Relaxed structures from a DFT study of interstitial H in BN (F-43m)

They can include metastable forms and reference structures, such as a clean host or a free molecule. Learned potentials proposed many of the starting structures, and made any amorphous part.

A periodic cell (B128HN128, charge +1), relaxed in DD-r2SCAN (22.4% exact exchange):
257
Lattice="-7.1836 7.1836 7.1836 7.1836 -7.1836 7.1836 7.1836 7.1836 -7.1836" pbc="T T T"
B 7.181 7.182 -7.168
N 8.08 6.285 -6.282
N 6.284 8.081 -6.282
B 7.182 5.386 -5.382
B 5.386 7.183 -5.382
N 4.49 4.491 -4.487
N 8.081 4.489 -4.489
N 6.285 6.286 -4.488
N 4.488 8.082 -4.489
B 3.597 3.597 -3.59
B 7.183 3.592 -3.59
B 5.388 5.389 -3.589
B 3.591 7.184 -3.59
N 4.489 2.694 -2.692
N 8.082 2.694 -2.694
N 2.694 4.489 -2.692
N 6.286 4.49 -2.692
N 4.49 6.286 -2.692
N 2.693 8.082 -2.694
B 3.594 1.8 -1.792
B 7.183 1.797 -1.796
B 10.771 1.795 -1.796
B 1.799 3.594 -1.792
B 5.389 3.594 -1.794
B 8.981 3.59 -1.799
B 3.593 5.39 -1.794
B 7.185 5.388 -1.798
B 1.796 7.184 -1.796
B 5.387 7.186 -1.798
B 3.59 8.981 -1.799
N 0.896 0.897 -0.89
N 4.487 0.9 -0.898
N 8.081 0.899 -0.898
N 11.663 0.896 -0.886
N 2.694 2.695 -0.896
N 6.286 2.696 -0.896
N 9.879 2.693 -0.9
N 0.899 4.488 -0.898
N 4.492 4.493 -0.894
N 8.083 4.49 -0.899
N 2.696 6.287 -0.896
N 6.288 6.288 -0.897
N 0.898 8.081 -0.898
N 4.489 8.084 -0.899
N 2.692 9.88 -0.9
N 0.895 11.664 -0.886
B 3.592 0.003 0.003
B 7.182 0.001 -0.001
B 10.765 -0.003 0.011
B 1.799 1.8 0.009
B 5.389 1.798 0.001
B 8.979 1.795 -0.001
B 0.002 3.593 0.003
B 3.594 3.595 0.003
B 7.187 3.591 -0.001
B 1.797 5.389 0.001
B 5.391 5.392 0.001
B 0.001 7.182 -0.001
B 3.591 7.188 -0.001
B 1.794 8.98 -0.001
B -0.003 10.765 0.011
N 4.488 -0.896 0.897
N 8.079 -0.897 0.898
N 11.669 -0.899 0.904
N 2.694 0.899 0.9
N 6.285 0.899 0.898
N 9.874 0.898 0.901
N 0.899 2.695 0.9
N 4.491 2.696 0.9
N 8.082 2.694 0.898
N -0.897 4.488 0.897
N 2.696 4.492 0.9
N 6.29 4.496 0.905
N 0.899 6.286 0.898
N 4.496 6.29 0.905
N -0.898 8.08 0.898
N 2.694 8.083 0.898
N 0.897 9.875 0.901
N -0.9 11.67 0.904
B 3.591 -1.794 1.795
B 7.181 -1.792 1.794
B 10.774 -1.794 1.801
B 1.796 0.001 1.8
B 5.388 0.001 1.795
B 8.977 0 1.798
B 0 1.797 1.8
B 3.593 1.796 1.798
B 7.184 1.794 1.795
B 10.775 1.795 1.797
B -1.795 3.592 1.795
B 1.795 3.593 1.798
B 5.389 3.588 1.797
B 8.984 3.586 1.791
B 0 5.388 1.795
B 3.588 5.389 1.797
B 7.198 5.373 1.796
B -1.793 7.182 1.794
B 1.793 7.185 1.795
B 5.373 7.199 1.796
B -0.001 8.978 1.798
B 3.586 8.985 1.791
B -1.795 10.774 1.801
B 1.794 10.776 1.797
N 8.082 -2.693 2.692
N 2.694 -0.898 2.694
N 6.286 -0.898 2.693
N 9.876 -0.898 2.696
N 0.897 0.898 2.695
N 4.49 0.898 2.694
N 8.081 0.898 2.694
N -0.899 2.695 2.694
N 2.692 2.693 2.695
N 6.286 2.694 2.695
N 9.877 2.694 2.693
N 0.897 4.491 2.694
N 4.483 4.484 2.698
N 8.081 4.489 2.695
N -0.899 6.286 2.693
N 2.693 6.287 2.695
N 6.272 6.272 2.727
N 0.898 8.082 2.694
N 4.488 8.082 2.695
N -0.898 9.877 2.696
N 2.694 9.877 2.693
B 7.185 -3.588 3.589
B 1.797 -1.797 3.591
B 5.389 -1.796 3.589
B 8.98 -1.794 3.593
B -0.001 0 3.592
B 3.593 -0.002 3.59
B 7.185 -0.001 3.591
B -1.798 1.797 3.591
B 1.794 1.795 3.592
B 5.388 1.792 3.591
B 8.98 1.794 3.591
B -0.002 3.594 3.59
B 3.583 3.583 3.595
B 7.182 3.581 3.595
B 5.346 5.346 3.619
B -1.796 5.39 3.589
B 1.791 5.389 3.591
B 8.98 5.38 3.58
B -3.588 7.186 3.589
B -0.001 7.185 3.591
B 3.58 7.183 3.595
B -1.795 8.981 3.593
B 1.793 8.98 3.591
B 5.38 8.98 3.58
B 6.97 6.971 3.861
N 2.696 -2.697 4.487
N 6.288 -2.697 4.487
N 0.899 -0.899 4.489
N 4.492 -0.9 4.487
N 8.083 -0.898 4.49
N -0.899 0.899 4.489
N 2.694 0.896 4.488
N 6.289 0.897 4.487
N -2.697 2.697 4.487
N 0.896 2.695 4.488
N 4.488 2.69 4.489
N 8.081 2.693 4.49
N -0.901 4.493 4.487
N 2.689 4.489 4.489
N 6.276 4.476 4.503
N -2.697 6.289 4.487
N 0.896 6.289 4.487
N 4.475 6.277 4.503
N 8.065 6.27 4.517
N -0.899 8.083 4.49
N 2.693 8.081 4.49
N 6.269 8.066 4.517
B 7.192 -5.386 5.407
B 5.391 -3.593 5.385
B 3.595 -1.799 5.382
B 7.186 -1.796 5.387
B 1.798 -0.002 5.382
B 5.394 -0.002 5.382
B -0.002 1.799 5.382
B 3.594 1.792 5.382
B 7.184 1.792 5.388
B -1.8 3.596 5.382
B 1.792 3.594 5.382
B 5.378 3.576 5.399
B 8.978 3.588 5.387
B 7.165 5.344 5.435
B -3.593 5.392 5.385
B -0.003 5.394 5.382
B 3.576 5.379 5.399
B -5.387 7.192 5.407
B -1.797 7.187 5.387
B 1.791 7.184 5.388
B 5.344 7.166 5.435
N 6.287 -4.494 6.286
N 4.493 -2.698 6.282
N 2.698 -0.9 6.28
N 6.289 -0.9 6.283
N 0.9 0.901 6.281
N 4.5 0.896 6.275
N -0.901 2.699 6.28
N 2.697 2.697 6.276
N 6.285 2.689 6.289
N -2.698 4.494 6.282
N 0.895 4.5 6.275
N 4.485 4.485 6.291
N -4.495 6.288 6.286
N -0.901 6.289 6.283
N 2.688 6.286 6.289
N 6.274 6.275 6.304
B 5.387 -5.388 7.191
B 3.595 -3.594 7.18
B 1.803 -1.801 7.175
B 5.392 -1.799 7.18
B 0.003 0.004 7.173
B 3.612 -0.001 7.161
B -1.802 1.803 7.175
B 1.805 1.806 7.159
B 5.391 1.792 7.183
B -3.595 3.596 7.18
B -0.002 3.613 7.161
B 3.59 3.591 7.185
B -5.388 5.388 7.191
B -1.799 5.393 7.18
B 1.791 5.391 7.183
B 5.377 5.378 7.201
N 2.729 0.905 8.044
N 0.904 2.729 8.044
N 4.49 -4.491 8.081
N 2.695 -2.695 8.079
N 0.905 -0.891 8.08
N 4.494 -0.9 8.076
N -0.891 0.906 8.08
N -2.695 2.696 8.079
N 4.493 2.695 8.081
N -4.491 4.491 8.081
N -0.9 4.495 8.076
N 2.695 4.494 8.081
B 1.868 0.01 8.909
B 0.009 1.869 8.909
B 3.598 -1.799 8.973
B 3.607 1.8 8.972
B -1.8 3.599 8.973
B 1.8 3.607 8.972
N 1.002 1.002 9.731
H 0.302 0.303 9.847
N 4.488 -2.692 9.875
N 2.692 -0.889 9.869
N 4.49 0.899 9.876
N -0.889 2.692 9.869
N 2.699 2.7 9.873
N -2.693 4.489 9.875
B 3.591 -3.591 10.772
B 1.816 1.817 10.786
B -3.592 3.592 10.772
N 2.687 -2.687 11.67
N 2.684 0.895 11.671
N -2.688 2.688 11.67
N 0.895 2.685 11.671

A periodic cell (B128HN128, net moment 1 μB), relaxed in DD-r2SCAN (22.4% exact exchange):
257
Lattice="-7.1836 7.1836 7.1836 7.1836 -7.1836 7.1836 7.1836 7.1836 -7.1836" pbc="T T T"
B 7.183 5.387 -5.386
B 5.387 7.182 -5.387
N 4.491 4.487 -4.487
N 8.08 4.489 -4.488
N 6.284 6.284 -4.488
B 3.592 3.591 -3.589
B 7.183 3.59 -3.589
B 5.387 5.386 -3.59
B 8.976 5.386 -3.59
B 7.181 7.181 -3.591
B 5.385 8.976 -3.594
N 4.49 2.692 -2.69
N 8.081 2.691 -2.692
N 6.284 4.487 -2.69
N 9.875 4.488 -2.693
N 4.487 6.286 -2.695
N 8.078 6.283 -2.691
N 6.283 8.08 -2.694
N 4.486 9.875 -2.696
B 3.593 1.796 -1.791
B 5.386 3.589 -1.791
B 8.977 3.589 -1.794
B 3.589 5.39 -1.797
B 7.181 5.385 -1.793
B 5.385 7.183 -1.796
B 3.589 8.979 -1.797
B 1.796 10.777 -1.794
N 0.897 0.899 -0.897
N 4.496 0.901 -0.883
N 11.675 0.899 -0.9
N 2.689 2.698 -0.897
N 6.281 2.687 -0.883
N 9.875 2.691 -0.898
N 4.485 4.494 -0.897
N 8.078 4.487 -0.895
N 2.69 6.288 -0.9
N 6.283 6.285 -0.897
N 4.488 8.082 -0.899
N 2.694 9.879 -0.897
N 0.899 11.676 -0.895
B -0.001 0.001 0.002
B 3.593 0.005 0.005
B 1.793 1.798 0
B 8.978 1.784 -0.003
B 5.33 1.852 0.036
B 3.569 3.613 0.004
B 7.178 3.59 0.005
B 10.772 3.59 -0.001
B 1.788 5.395 -0.001
B 5.384 5.39 0
B 8.976 5.385 0.002
B 3.59 7.185 -0.002
B 7.181 7.183 0.002
B 1.795 8.981 0
B 5.387 8.979 -0.001
B 0.001 10.776 0.002
H 6.706 0.476 0.477
N 0.897 -0.898 0.9
N 4.496 -0.883 0.902
N 11.675 -0.9 0.899
N 2.689 0.902 0.903
N 9.876 0.893 0.894
N 13.468 0.897 0.897
N 0.894 2.694 0.896
N 4.442 2.74 0.911
N 8.066 2.687 0.902
N 11.67 2.692 0.897
N 2.679 4.504 0.897
N 6.28 4.494 0.903
N 9.873 4.487 0.899
N 0.893 6.289 0.897
N 4.488 6.288 0.896
N 8.08 6.285 0.9
N -0.898 8.08 0.899
N 2.693 8.084 0.896
N 0.898 9.879 0.899
N -0.897 11.673 0.9
N 6.095 1.087 1.088
B 3.593 -1.792 1.797
B 1.793 0 1.799
B 8.978 -0.003 1.785
B -0.003 1.793 1.793
B 3.566 1.811 1.811
B 10.772 1.794 1.794
B 1.787 3.596 1.795
B 5.371 3.617 1.811
B 8.974 3.589 1.797
B -0.003 5.387 1.793
B 3.586 5.396 1.795
B 7.183 5.39 1.799
B -1.797 7.182 1.796
B 1.795 7.186 1.793
B 5.39 7.185 1.793
B 0 8.98 1.796
B 3.593 8.981 1.793
B -1.794 10.773 1.798
B 1.797 10.777 1.796
B 5.33 0.035 1.853
B 7.147 1.852 1.853
N 4.49 -2.691 2.692
N 8.081 -2.693 2.691
N 2.689 -0.898 2.698
N 6.281 -0.883 2.687
N 9.875 -0.898 2.691
N 0.894 0.896 2.695
N 4.442 0.91 2.741
N 8.066 0.901 2.687
N 11.67 0.896 2.692
N -0.901 2.687 2.687
N 2.679 2.701 2.702
N 6.272 2.74 2.741
N 9.873 2.692 2.692
N 0.894 4.487 2.688
N 4.481 4.503 2.702
N 8.08 4.494 2.698
N -0.9 6.284 2.692
N 2.696 6.288 2.688
N 6.287 6.288 2.695
N -2.693 8.08 2.696
N 0.899 8.082 2.692
N 4.496 8.083 2.687
N -0.897 9.876 2.696
N 2.695 9.88 2.692
B 3.592 -3.59 3.591
B 7.183 -3.59 3.59
B 5.386 -1.792 3.59
B 8.977 -1.794 3.59
B 3.569 0.004 3.614
B 7.178 0.005 3.59
B 10.772 -0.001 3.59
B 1.787 1.794 3.597
B 5.371 1.811 3.617
B 8.974 1.796 3.59
B -0.003 3.579 3.58
B 3.586 3.597 3.597
B 7.179 3.613 3.614
B 10.772 3.591 3.591
B -1.797 5.383 3.587
B 1.799 5.383 3.58
B 5.388 5.396 3.597
B -3.591 7.183 3.594
B 0.004 7.179 3.585
B 3.603 7.186 3.58
B -1.795 8.977 3.594
B 1.8 8.98 3.587
N 4.491 -4.487 4.488
N 8.08 -4.488 4.489
N 6.284 -2.691 4.487
N 9.875 -2.693 4.489
N 4.485 -0.898 4.494
N 8.078 -0.895 4.488
N 2.679 0.897 4.504
N 6.28 0.902 4.494
N 9.873 0.898 4.487
N 0.894 2.687 4.487
N 4.481 2.701 4.504
N 8.08 2.698 4.494
N -4.49 4.491 4.491
N -0.898 4.466 4.467
N 2.695 4.488 4.488
N 6.286 4.504 4.504
N -2.692 6.285 4.491
N 0.909 6.274 4.467
N 4.495 6.288 4.487
N -4.488 8.082 4.493
N -0.895 8.077 4.491
N 2.716 8.081 4.467
B 0.006 5.348 5.348
B 1.835 7.176 5.348
B 7.183 -5.386 5.387
B 5.387 -3.59 5.386
B 8.976 -3.59 5.387
B 3.589 -1.797 5.39
B 7.181 -1.794 5.386
B 1.788 -0.002 5.395
B 5.384 0 5.39
B 8.976 0.002 5.386
B -0.003 1.793 5.388
B 3.586 1.794 5.396
B 7.183 1.798 5.39
B -1.797 3.587 5.383
B 1.799 3.58 5.384
B 5.388 3.596 5.396
B -3.591 5.389 5.39
B 3.603 5.383 5.384
B 7.184 5.395 5.395
B -5.387 7.185 5.39
B -1.786 7.18 5.389
B 5.39 7.186 5.388
B 0.002 8.968 5.389
B 3.596 8.98 5.383
N -0.882 6.23 6.23
N 0.953 8.064 6.23
N 6.284 -4.489 6.284
N 4.487 -2.695 6.286
N 8.078 -2.691 6.284
N 2.69 -0.9 6.289
N 6.283 -0.898 6.286
N 0.893 0.896 6.29
N 4.488 0.896 6.289
N 8.08 0.899 6.286
N -0.9 2.691 6.284
N 2.696 2.687 6.289
N 6.287 2.694 6.289
N -2.692 4.491 6.286
N 0.909 4.466 6.274
N 4.495 4.487 6.289
N -4.488 6.288 6.289
N 2.716 6.274 6.274
N 6.286 6.289 6.29
B 0.258 6.925 6.925
B 5.387 -5.388 7.182
B 7.181 -3.591 7.182
B 5.385 -1.797 7.183
B 3.59 -0.002 7.186
B 7.181 0.001 7.183
B 1.795 1.793 7.186
B 5.39 1.793 7.186
B -3.591 3.594 7.183
B 0.004 3.585 7.179
B 3.603 3.579 7.186
B 1.835 5.348 7.176
B -5.387 5.39 7.186
B -1.786 5.388 7.181
B 5.39 5.387 7.186
B 3.598 7.179 7.179
N 6.283 -2.695 8.08
N 4.488 -0.9 8.082
N -0.898 0.898 8.081
N 2.693 0.896 8.084
N -2.693 2.696 8.08
N 0.899 2.691 8.083
N 4.496 2.687 8.084
N -4.488 4.493 8.082
N -0.895 4.49 8.077
N 2.716 4.466 8.081
N 0.953 6.23 8.064
B 5.385 -3.595 8.977
B 3.589 -1.798 8.98
B 1.795 -0.001 8.981
B 0 1.796 8.98
B 3.593 1.793 8.982
B -1.795 3.594 8.978
B 1.8 3.587 8.98
B 0.002 5.388 8.968
B 3.596 5.383 8.98
N 4.486 -2.696 9.875
N 2.694 -0.898 9.879
N 0.898 0.898 9.879
N -0.897 2.696 9.876
N 2.695 2.691 9.88
B 1.796 -1.794 10.777
B 0.001 0.002 10.777
B -1.794 1.798 10.773
B 1.797 1.796 10.778
N 0.899 -0.895 11.676
N -0.897 0.9 11.673

A periodic cell (B128HN128, charge -1), relaxed in DD-r2SCAN (22.4% exact exchange):
257
Lattice="-7.1836 7.1836 7.1836 7.1836 -7.1836 7.1836 7.1836 7.1836 -7.1836" pbc="T T T"
B 5.384 7.179 -5.372
N 4.492 4.487 -4.483
N 8.094 4.485 -4.476
N 6.287 6.283 -4.483
N 4.486 8.092 -4.478
B 3.598 3.594 -3.595
B 5.389 5.386 -3.595
B 8.98 5.382 -3.59
B 3.588 7.187 -3.588
B 7.181 7.176 -3.595
B 5.383 8.981 -3.589
N 4.491 2.693 -2.692
N 8.083 2.691 -2.689
N 2.694 4.492 -2.693
N 6.286 4.488 -2.691
N 4.488 6.287 -2.691
N 8.081 6.284 -2.692
N 2.69 8.084 -2.689
N 6.283 8.08 -2.693
B 3.594 1.798 -1.798
B 7.183 1.796 -1.793
B 10.777 1.807 -1.793
B 1.798 3.595 -1.798
B 5.388 3.592 -1.797
B 8.978 3.592 -1.793
B 3.591 5.389 -1.797
B 7.182 5.386 -1.797
B 1.793 7.186 -1.793
B 5.385 7.183 -1.797
B 3.589 8.981 -1.793
B 1.792 10.777 -1.788
N 0.908 0.908 -0.901
N 4.489 0.898 -0.898
N 8.074 0.902 -0.895
N 11.673 0.948 -0.897
N 2.696 2.697 -0.899
N 6.283 2.695 -0.897
N 9.872 2.701 -0.895
N 0.898 4.492 -0.898
N 4.489 4.491 -0.898
N 8.079 4.491 -0.897
N 2.693 6.286 -0.897
N 6.284 6.285 -0.898
N 0.898 8.08 -0.896
N 4.488 8.081 -0.897
N 2.694 9.877 -0.896
N 0.903 11.67 -0.895
B 7.182 0.001 0.002
B 10.773 0.001 0.006
B 1.797 1.798 -0.003
B 5.386 1.796 0
B 8.974 1.801 0.005
B 3.591 3.592 -0.001
B 7.18 3.594 0.001
B 1.795 5.388 0
B 5.386 5.388 0
B -0.002 7.185 0.002
B 3.591 7.183 0.002
B 7.182 7.183 -0.001
B 1.796 8.978 0.006
B -0.014 10.789 0.027
B 3.589 10.776 0.002
B 1.791 12.569 0.002
N 0.903 -0.901 0.901
N 4.489 -0.898 0.897
N 8.074 -0.897 0.904
N 2.693 0.897 0.897
N 6.282 0.899 0.899
N 9.86 0.914 0.905
N 13.468 0.897 0.898
N 0.897 2.694 0.896
N 4.488 2.692 0.896
N 8.075 2.699 0.9
N 2.692 4.489 0.896
N 6.284 4.491 0.898
N 0.896 6.285 0.897
N 4.489 6.285 0.897
N -0.897 8.079 0.9
N 2.696 8.078 0.898
N 0.91 9.864 0.903
N -0.858 11.632 0.94
N 11.642 -0.868 0.974
B 7.182 -1.794 1.798
B 10.779 -1.793 1.812
B 1.792 -0.007 1.794
B 5.385 -0.001 1.796
B 8.975 0.005 1.8
B -0.005 1.791 1.793
B 3.588 1.793 1.794
B 7.18 1.799 1.799
B 10.77 1.799 1.8
B 1.792 3.589 1.793
B 5.385 3.59 1.796
B 8.976 3.595 1.799
B -0.003 5.387 1.794
B 3.59 5.386 1.795
B 7.184 5.39 1.796
B -1.796 7.185 1.796
B 1.795 7.181 1.796
B 5.389 7.185 1.795
B 0.004 8.979 1.801
B 3.593 8.98 1.796
B -1.77 10.789 1.783
B 1.795 10.771 1.801
B -0.014 12.545 1.783
N 4.49 -2.693 2.693
N 8.081 -2.692 2.694
N 2.694 -0.9 2.695
N 6.283 -0.897 2.696
N 9.866 -0.895 2.706
N 0.895 0.895 2.693
N 4.487 0.895 2.691
N 8.076 0.901 2.699
N -0.901 2.694 2.694
N 2.69 2.689 2.689
N 6.282 2.694 2.694
N 9.873 2.699 2.699
N -2.696 4.492 2.696
N 0.891 4.488 2.689
N 4.487 4.484 2.687
N 8.08 4.492 2.694
N -0.9 6.285 2.693
N 2.688 6.283 2.687
N 6.29 6.287 2.687
N -2.693 8.08 2.695
N 0.9 8.077 2.697
N 4.491 8.086 2.687
N -0.895 9.864 2.707
N 2.698 9.875 2.697
B 3.593 -3.592 3.592
B 7.185 -3.589 3.589
B 5.386 -1.795 3.592
B 8.977 -1.792 3.595
B 3.589 -0.003 3.59
B 7.18 0.002 3.595
B 1.791 1.791 3.588
B 5.383 1.793 3.59
B 8.975 1.8 3.597
B -3.595 3.594 3.595
B -0.004 3.589 3.589
B 3.586 3.588 3.589
B 7.179 3.595 3.597
B -1.798 5.388 3.592
B 1.79 5.383 3.587
B 5.387 5.388 3.582
B -3.59 7.186 3.59
B -0.001 7.181 3.592
B 3.593 7.181 3.581
B -1.791 8.978 3.593
B 1.799 8.975 3.596
B 0.004 10.771 3.592
N 4.489 6.285 4.44
N 4.491 -4.483 4.486
N 8.085 -4.485 4.487
N 2.696 -2.694 4.494
N 6.286 -2.692 4.489
N 4.488 -0.899 4.49
N 8.078 -0.897 4.493
N 2.69 0.894 4.487
N 6.283 0.897 4.491
N -2.696 2.697 4.493
N 0.892 2.689 4.487
N 4.486 2.682 4.48
N 8.079 2.695 4.493
N -4.49 4.491 4.491
N -0.901 4.489 4.489
N 2.677 4.483 4.474
N 6.284 4.49 4.491
N -2.694 6.286 4.49
N 0.89 6.283 4.486
N -4.487 8.084 4.487
N -0.899 8.078 4.494
N 2.695 8.08 4.492
B 7.186 -5.385 5.383
B 5.389 -3.591 5.387
B 3.591 -1.797 5.389
B 7.182 -1.794 5.389
B 1.793 -0.003 5.386
B 5.385 0.001 5.389
B -0.004 1.793 5.386
B 3.588 1.793 5.385
B 7.181 1.799 5.395
B -1.799 3.592 5.389
B 1.792 3.588 5.383
B 5.384 3.576 5.392
B -3.594 5.389 5.389
B -0.002 5.386 5.387
B 3.589 5.382 5.387
B 7.198 5.391 5.392
B -5.385 7.187 5.385
B -1.796 7.183 5.389
B 1.784 7.181 5.391
B 5.392 7.185 5.387
N 6.29 -4.483 6.285
N 4.489 -2.693 6.287
N 2.693 -0.899 6.286
N 6.284 -0.898 6.286
N 0.894 0.895 6.285
N 4.488 0.896 6.285
N -0.901 2.692 6.285
N 2.683 2.682 6.283
N 6.287 2.687 6.289
N 4.458 4.414 6.255
N -2.695 4.491 6.286
N 0.89 4.484 6.285
N -4.489 6.287 6.285
N -0.9 6.285 6.287
N 2.643 6.285 6.287
H 4.501 6.274 6.298
N 6.36 6.316 6.256
B 5.171 5.603 6.968
B 5.387 -5.378 7.184
B 3.59 -3.591 7.186
B 7.184 -3.591 7.182
B 1.795 -1.795 7.183
B 5.386 -1.796 7.184
B 3.591 0.001 7.183
B -1.797 1.796 7.183
B 1.793 1.793 7.18
B 5.389 1.799 7.186
B -0.002 3.59 7.182
B 3.595 3.576 7.181
B -1.797 5.388 7.184
B 1.785 5.388 7.184
B -7.169 7.179 7.181
B -3.594 7.183 7.183
N 4.487 -4.483 8.088
N 2.692 -2.692 8.083
N 6.284 -2.693 8.081
N 0.898 -0.897 8.08
N 4.489 -0.898 8.081
N -0.898 0.899 8.08
N 2.694 0.897 8.08
N -2.694 2.695 8.081
N 0.897 2.694 8.08
N 4.492 2.687 8.085
N -4.488 4.488 8.084
N -0.9 4.491 8.081
N 2.694 4.49 8.081
B 5.385 -3.591 8.981
B 3.591 -1.794 8.979
B 1.798 0.002 8.977
B 0.002 1.799 8.977
B 3.598 1.799 8.978
B -1.796 3.594 8.978
B 1.8 3.595 8.976
B -3.594 5.386 8.979
N 2.696 -0.897 9.875
N 0.901 0.901 9.873
N -0.897 2.699 9.872
N 2.696 2.695 9.876
B 1.797 -1.792 10.774
B 0.003 0.005 10.772
B -1.793 1.801 10.771
B 1.799 1.8 10.772
N 0.908 -0.895 11.664
N -0.892 0.914 11.658
